Relaxed structures from a DFT study of the aqueous equilibrium [Ru(OH)3(H2O)3] ⇌ [Ru(OH)4(H2O)2]⁻ + H⁺

They can include metastable forms and fragments. Learned potentials proposed many of the starting structures.

A dissolved species (8 H, 6 O and 1 Ru atoms, charge -1, doublet), relaxed in B3LYP-D4 in a continuum of water:
15
pbc="F F F"
Ru 0.172 0.119 0.049
O -1.216 1.499 -0.475
O 0.04 -0.693 -1.992
O 0.264 0.904 1.942
O -1.506 -1.141 0.715
O 1.373 -1.405 0.641
O 1.685 1.222 -0.574
H 1.603 -1.97 -0.112
H -1.444 2.042 0.294
H -2.326 -0.959 0.227
H 0.907 0.382 2.445
H 2.039 1.71 0.187
H -0.701 -0.302 -2.484
H 0.829 -0.459 -2.51
H -1.718 -0.947 1.645

A dissolved species (4 H, 4 O and 1 Ru atoms, charge -1, doublet), relaxed in B3LYP-D4 in a continuum of water:
9
pbc="F F F"
Ru -0.218 0.113 0.045
O 1.488 0.155 0.943
O -1.951 0.146 -0.804
O -0.933 1.383 1.386
O 0.39 -1.161 -1.341
H 1.312 -1.444 -1.242
H -2.011 -0.421 -1.59
H 2.188 -0.399 0.558
H -0.265 1.628 2.045

A dissolved species (2 H, 3 O and 1 Ru atoms, charge -1, doublet), relaxed in B3LYP-D4 in a continuum of water:
6
pbc="F F F"
Ru -0.293 -0.001 -0.428
O -0.401 0.5 -2.06
O 0.454 -1.696 0.036
O -0.94 1.108 0.985
H 1.415 -1.615 0.175
H -0.235 1.705 1.293

A dissolved species (2 H, 3 O and 1 Ru atoms, charge -1, doublet), relaxed in B3LYP-D4 in a continuum of water:
6
pbc="F F F"
Ru -0.418 0.117 0.036
O -2.058 0.581 0.176
O 0.425 -0.936 1.387
O 0.625 0.64 -1.476
H 0.85 -0.356 2.044
H 0.576 -0.046 -2.166

A dissolved species (8 H, 6 O and 1 Ru atoms, charge -1, doublet), relaxed in B3LYP-D4 in a continuum of water:
15
pbc="F F F"
Ru 0.041 -0.15 -0.187
O 1.862 0.783 -0.32
O -0.591 1.365 1.294
O -0.751 1.075 -1.589
O -1.917 -1.147 -0.004
O 0.549 -1.548 -1.487
O 0.671 -1.206 1.422
H 2.232 0.646 -1.205
H -0.431 0.997 2.18
H -0.03 2.158 1.249
H -0.052 1.642 -1.95
H -1.989 -1.671 0.81
H -2.659 -0.521 0.036
H 1.449 -1.382 -1.809
H 1.616 -1.04 1.561

A dissolved species (8 H, 6 O and 1 Ru atoms, charge -1, doublet), relaxed in B3LYP-D4 in a continuum of water:
15
pbc="F F F"
Ru 0.216 -0.097 -0.388
O 2.012 0.156 0.501
O -0.424 1.713 0.707
O 0.772 1.1 -1.969
O -0.304 -1.463 1.245
O 0.792 -1.661 -1.458
O -1.7 -0.124 -1.069
H 0.675 -2.465 -0.929
H -1.241 -1.425 1.501
H 0.521 2.011 -1.76
H -1.35 1.887 0.464
H 2.503 0.842 0.022
H -2.224 -0.789 -0.598
H 0.188 -1.272 2.061
H -0.436 1.589 1.67

A dissolved species (8 H, 6 O and 1 Ru atoms, charge -1, doublet), relaxed in B3LYP-D4 in a continuum of water:
15
pbc="F F F"
Ru -0.048 -0.19 -0.408
O -1.029 -1.612 0.667
O -1.596 -0.132 -1.766
O 0.861 -1.482 -1.602
O 0.816 1.43 -1.245
O -1.166 1.227 0.869
O 1.668 -0.303 0.95
H -0.447 -1.993 1.341
H -2.291 0.438 -1.407
H 1.722 -1.713 -1.219
H 0.206 1.808 -1.897
H -1.742 0.695 1.445
H -0.593 1.723 1.477
H 2.22 0.495 0.909
H 1.419 -0.39 1.886

A dissolved species (4 H, 4 O and 1 Ru atoms, charge -1, quartet), relaxed in B3LYP-D4 in a continuum of water:
9
pbc="F F F"
Ru -0.004 -0.002 0.002
O 0.746 -1.775 0.367
O 0.472 0.572 1.814
O -0.477 -0.574 -1.812
O -0.759 1.77 -0.362
H -0.21 -1.485 -2.01
H -1.116 1.86 -1.26
H 0.23 1.493 2.002
H 1.118 -1.86 1.259

A dissolved species (4 H, 4 O and 1 Ru atoms, charge -1, quartet), relaxed in B3LYP-D4 in a continuum of water:
9
pbc="F F F"
Ru -0.148 -0.193 -0.09
O 0.216 0.515 1.703
O -0.557 -0.947 -1.849
O -1.333 -1.526 0.717
O 1.031 1.113 -0.957
H 0.838 1.257 1.751
H -0.126 -0.493 -2.59
H -1.384 -1.479 1.684
H 1.463 1.753 -0.37

A dissolved species (6 H, 5 O and 1 Ru atoms, charge -1, quartet), relaxed in B3LYP-D4 in a continuum of water:
12
pbc="F F F"
Ru 0.081 -0.595 0.45
O -1.934 -0.59 0.53
O 2.093 -0.733 0.491
O 0.15 0.159 2.287
O 0.075 -1.545 -1.294
O 0.141 1.688 -0.603
H -0.831 -1.698 -1.604
H -2.314 -0.187 -0.265
H 2.479 -0.374 -0.323
H 1.071 1.898 -0.787
H -0.744 0.369 2.598
H -0.267 1.608 -1.48

A dissolved species (6 H, 5 O and 1 Ru atoms, charge -1, quartet), relaxed in B3LYP-D4 in a continuum of water:
12
pbc="F F F"
Ru -0.293 0.685 -0.187
O 1.53 0.98 -0.923
O -1.009 0.619 -2.07
O 0.011 -1.821 -0.038
O 0.35 0.924 1.708
O -2.163 0.576 0.472
H 1.11 0.351 1.892
H 2.177 1.114 -0.212
H -2.183 0.604 1.441
H 0.057 -2.048 0.905
H -0.493 0.01 -2.619
H 0.907 -1.992 -0.37

A dissolved species with 12 outer waters (32 H, 18 O and 1 Ru atoms, charge -1, doublet), relaxed in B3LYP-D4 in a continuum of water:
51
pbc="F F F"
Ru 0.762 -0.201 0.138
O -0.763 -0.288 1.56
O 2.031 -1.459 1.34
O 0.018 -1.893 -0.7
O -0.376 0.943 -1.03
O 2.393 -0.095 -1.26
O 1.6 1.412 1.065
H -1.575 -0.594 1.13
H 2.798 -0.927 1.674
H 1.529 -1.759 2.138
H 0.529 -2.151 -1.482
H -1.295 0.978 -0.696
H 2.622 0.856 -1.404
H 2.163 -0.489 -2.143
H 0.972 1.83 1.679
O -3.186 -3.762 0.848
H -3.525 -3.4 1.681
H -2.205 -3.848 0.985
O -0.47 -3.875 1.037
H -0.256 -3.454 1.894
H -0.248 -3.166 0.368
O 3.828 0.442 2.04
H 3.907 0.594 2.994
H 3.008 0.95 1.751
O -2.63 -1.761 -1.058
H -2.948 -2.427 -0.409
H -1.635 -1.802 -0.977
O -0.714 0.111 -3.515
H -0.699 0.904 -4.07
H -0.593 0.445 -2.573
O 0.179 3.406 -1.714
H -0.031 2.444 -1.495
H -0.205 3.566 -2.588
O -0.894 2.176 2.381
H -1.228 2.215 3.288
H -0.941 1.203 2.101
O -3.19 0.806 -0.403
H -3.074 -0.149 -0.652
H -3.671 1.202 -1.144
O 2.779 2.615 -0.985
H 2.017 3.035 -1.436
H 2.369 2.298 -0.131
O 0.136 -2.1 3.145
H -0.32 -1.352 2.621
H 0.089 -1.868 4.083
O -1.393 4.201 0.524
H -0.853 3.976 -0.263
H -1.231 3.47 1.161
O 1.583 -1.302 -3.52
H 0.738 -0.793 -3.651
H 2.1 -1.163 -4.327

A dissolved species with 12 outer waters (32 H, 18 O and 1 Ru atoms, charge -1, doublet), relaxed in B3LYP-D4 in a continuum of water:
51
pbc="F F F"
Ru 0.304 -0.495 0.047
O -1.153 -0.598 1.505
O 1.527 -1.989 0.957
O -0.62 -1.99 -0.985
O -0.812 0.882 -0.918
O 1.84 -0.368 -1.491
O 1.279 0.933 1.111
H -1.032 -1.401 2.031
H 2.284 -1.568 1.447
H 1.03 -2.555 1.607
H -0.012 -2.398 -1.619
H -1.745 0.625 -0.868
H 2.464 0.351 -1.225
H 1.413 -0.008 -2.304
H 0.682 1.367 1.745
O -0.037 -3.498 2.55
H -0.72 -3.721 1.861
H 0.318 -4.346 2.853
O 0.331 1.125 -3.215
H -0.26 1.056 -2.393
H -0.227 0.944 -3.985
O -2.985 -1.413 -2.02
H -2.069 -1.654 -1.686
H -3.403 -2.257 -2.245
O 3.094 1.882 -0.528
H 2.705 2.468 -1.218
H 2.376 1.711 0.148
O -1.795 -3.816 0.517
H -2.647 -3.424 0.763
H -1.359 -3.127 -0.073
O -1.05 1.723 2.82
H -1.131 0.817 2.406
H -1.259 2.328 2.074
O -4.207 2.177 0.375
H -4.005 1.204 0.45
H -4.715 2.39 1.172
O -1.575 3.138 0.422
H -2.534 2.915 0.409
H -1.17 2.385 -0.08
O 3.327 -0.407 2.172
H 2.606 0.218 1.875
H 4.067 -0.225 1.551
O 1.837 3.317 -2.545
H 2.418 3.587 -3.272
H 1.287 2.582 -2.912
O -3.605 -0.459 0.545
H -2.677 -0.54 0.929
H -3.517 -0.815 -0.367
O 5.23 0.352 0.217
H 4.539 0.94 -0.172
H 5.361 -0.348 -0.44

A dissolved species with 12 outer waters (32 H, 18 O and 1 Ru atoms, charge -1, doublet), relaxed in B3LYP-D4 in a continuum of water:
51
pbc="F F F"
Ru -0.294 0.475 0.463
O -1.43 -0.272 2.042
O 1.551 -0.151 1.382
O -0.402 -1.36 -0.393
O -1.979 1.047 -0.43
O 0.949 1.277 -1.088
O -0.083 2.282 1.388
H -2.091 -0.883 1.675
H 2.06 0.647 1.676
H 1.342 -0.67 2.198
H -0.018 -1.37 -1.282
H -2.727 0.819 0.146
H 0.776 2.228 -1.255
H 0.999 0.78 -1.953
H -0.726 2.375 2.114
O 3.427 -1.61 -2.1
H 4.072 -0.933 -1.848
H 3.288 -2.145 -1.278
O -0.877 -1.801 -3.647
H -1.569 -1.149 -3.357
H -1.076 -1.989 -4.576
O -2.677 0.026 -2.774
H -2.709 0.789 -3.371
H -2.383 0.403 -1.892
O 2.46 2.313 2.046
H 1.475 2.435 1.884
H 2.586 2.45 2.997
O 0.361 -1.624 3.308
H -0.432 -1.114 2.917
H 0.355 -1.478 4.264
O 0.608 -3.333 1.066
H 0.212 -2.611 0.495
H 0.58 -2.946 1.964
O 3.15 -3.12 0.166
H 2.225 -3.236 0.517
H 3.481 -4.019 0.02
O -2.311 3.494 -1.552
H -1.446 3.893 -1.332
H -2.236 2.594 -1.141
O -2.269 1.866 3.297
H -2.016 0.994 2.859
H -2.025 1.762 4.228
O 0.3 3.936 -0.611
H 0.135 3.43 0.244
H 0.988 4.587 -0.414
O 1.331 -0.216 -3.242
H 2.044 -0.779 -2.855
H 0.579 -0.826 -3.438
O -2.859 -2.211 0.14
H -1.939 -1.944 -0.145
H -2.762 -3.113 0.477

A dissolved species with 12 outer waters (32 H, 18 O and 1 Ru atoms, charge -1, doublet), relaxed in B3LYP-D4 in a continuum of water:
51
pbc="F F F"
Ru 0.218 0.035 -0.365
O -0.948 -0.567 1.188
O 1.967 -0.643 0.63
O 0.081 -1.807 -1.223
O -1.389 0.7 -1.426
O 1.521 0.68 -1.939
O 0.416 1.898 0.539
H -1.397 -1.397 0.949
H 2.554 0.046 1.035
H 1.846 -1.34 1.326
H -0.043 -1.735 -2.19
H -2.142 0.087 -1.357
H 2.064 1.443 -1.613
H 1.013 0.979 -2.73
H -0.304 2.484 0.257
O 1.665 -2.471 2.614
H 1.086 -1.881 3.158
H 2.486 -2.563 3.12
O 2.665 2.698 -0.534
H 1.783 2.509 -0.08
H 3.305 2.31 0.089
O -2.259 2.914 -0.339
H -1.964 2.095 -0.849
H -2.755 3.457 -0.968
O 1.946 -3.638 -0.794
H 1.253 -2.927 -0.947
H 2.637 -3.192 -0.284
O -3.196 0.884 1.414
H -2.325 0.394 1.38
H -3.016 1.705 0.909
O 3.494 1.238 1.86
H 2.731 1.519 2.436
H 4.163 0.876 2.46
O -0.422 1.047 -3.783
H -0.939 0.969 -2.911
H -0.775 1.808 -4.266
O 1.165 1.911 3.049
H 0.777 1.081 3.401
H 0.8 1.957 2.11
O -3.869 -0.762 -0.7
H -4.789 -0.705 -0.997
H -3.795 -0.159 0.082
O -0.233 -1.669 -4.144
H -0.296 -0.686 -4.175
H 0.646 -1.872 -4.496
O -0.01 -0.588 3.592
H -0.43 -0.589 2.662
H -0.734 -0.736 4.218
O -2.131 -2.944 -0.248
H -2.823 -2.28 -0.449
H -1.305 -2.572 -0.669

A dissolved species with 12 outer waters (28 H, 16 O and 1 Ru atoms, charge -1, quartet), relaxed in B3LYP-D4 in a continuum of water:
45
pbc="F F F"
Ru -1.384 0.33 0.688
O -0.227 -1.265 0.919
O -0.732 1.034 2.385
O -2.021 -0.355 -1.037
O -2.437 1.966 0.417
H -2.16 -1.329 -1.147
H -3.025 1.906 -0.364
H -0.804 2.003 2.544
H 0.396 -1.168 1.662
O -0.946 -3.874 0.642
H -0.688 -2.932 0.818
H -0.175 -4.242 0.155
O -2.527 -3.038 -1.406
H -1.976 -3.436 -0.682
H -2.115 -3.342 -2.229
O -0.606 3.804 2.804
H -0.595 4.011 1.84
H -1.425 4.205 3.134
O 1.452 -1.869 -1.169
H 0.868 -1.628 -0.404
H 2.357 -1.557 -0.922
O 3.95 -0.911 -0.549
H 3.685 -0.093 -0.045
H 4.424 -1.46 0.093
O -0.638 3.885 0.047
H -1.375 3.21 0.112
H -1 4.631 -0.454
O -3.89 1.286 -1.992
H -3.52 1.752 -2.756
H -3.216 0.587 -1.767
O 1.669 0.045 2.806
H 0.776 0.494 2.775
H 1.956 0.079 3.731
O 3.069 1.29 0.751
H 2.397 1.654 0.123
H 2.563 0.901 1.501
O 1.242 -4.58 -0.965
H 2.019 -4.918 -0.495
H 1.412 -3.609 -1.081
O 1.364 2.318 -1.145
H 0.646 2.875 -0.771
H 0.914 1.599 -1.649
O 0.212 0.206 -2.58
H 0.756 -0.532 -2.222
H -0.65 0.066 -2.119

A dissolved species with 12 outer waters (28 H, 16 O and 1 Ru atoms, charge -1, quartet), relaxed in B3LYP-D4 in a continuum of water:
45
pbc="F F F"
Ru 0.158 -0.132 -0.255
O 1.389 -1.597 0.134
O 0.137 0.433 1.614
O 0.184 -0.631 -2.162
O -1.163 1.262 -0.723
H 0.828 -1.34 -2.375
H -1.429 1.224 -1.656
H -0.357 1.25 1.86
H 1.807 -1.653 1.029
O -0.229 -3.825 0.173
H 0.118 -4.421 -0.508
H 0.371 -3.039 0.149
O 2.476 -1.862 2.679
H 1.573 -1.908 3.067
H 2.705 -0.909 2.762
O -1.087 2.807 2.415
H -0.801 3.329 1.627
H -0.66 3.219 3.181
O -0.386 3.729 -0.071
H -1.009 4.372 -0.442
H -0.718 2.835 -0.37
O -2.769 -2.858 -0.563
H -1.875 -3.191 -0.326
H -2.633 -2.336 -1.384
O -0.234 -1.621 3.342
H -0.184 -0.835 2.737
H -0.44 -1.256 4.215
O 1.802 3.443 -1.898
H 1.086 3.594 -1.247
H 1.433 2.772 -2.517
O -3.248 1.443 1.079
H -2.743 1.923 1.76
H -2.573 1.314 0.372
O 0.819 1.519 -3.682
H -0.001 1.807 -4.109
H 0.561 0.727 -3.14
O 2.637 0.927 2.58
H 1.718 0.816 2.222
H 2.522 1.375 3.432
O -2.328 -1.313 -2.881
H -1.385 -1.069 -2.682
H -2.286 -1.852 -3.685
O 2.244 -2.609 -2.205
H 2.075 -2.352 -1.264
H 1.896 -3.51 -2.282

A dissolved species with 12 outer waters (28 H, 16 O and 1 Ru atoms, charge -1, quartet), relaxed in B3LYP-D4 in a continuum of water:
45
pbc="F F F"
Ru 1.026 -0.788 -0.873
O 0.732 -2.546 -0.023
O 1.984 -0.216 0.756
O 0.042 -1.397 -2.444
O 1.319 0.979 -1.66
H -0.162 -2.356 -2.436
H 1.111 1.098 -2.617
H 2.481 0.624 0.659
H 1.348 -2.729 0.717
O 0.663 3.19 1.764
H 0.414 2.362 2.237
H 0.56 3.911 2.403
O 2.566 -2.39 2.201
H 2.457 -1.499 1.777
H 2.006 -2.357 2.991
O -0.412 2.935 -0.804
H -0.142 3.113 0.123
H 0.212 2.226 -1.099
O 0.469 1.507 -4.255
H 0.364 2.468 -4.329
H -0.438 1.162 -4.051
O -0.648 -1.647 3.921
H -0.959 -2.064 3.077
H 0.028 -2.246 4.271
O -1.594 -2.476 1.469
H -0.786 -2.515 0.903
H -1.962 -1.575 1.3
O -2.389 0.162 1.294
H -2.501 0.625 0.434
H -1.517 0.455 1.647
O -2.66 1.533 -1.125
H -3.436 2.111 -1.158
H -1.877 2.136 -0.983
O -1.826 0.244 -3.469
H -2.194 0.713 -2.686
H -1.205 -0.426 -3.079
O 0.088 0.631 2.511
H -0.085 -0.099 3.148
H 0.766 0.27 1.882
O 2.872 2.415 0.118
H 2.377 2.063 -0.656
H 2.177 2.792 0.697
O -0.249 -4.214 -1.866
H -1.155 -4.439 -1.608
H 0.132 -3.747 -1.077
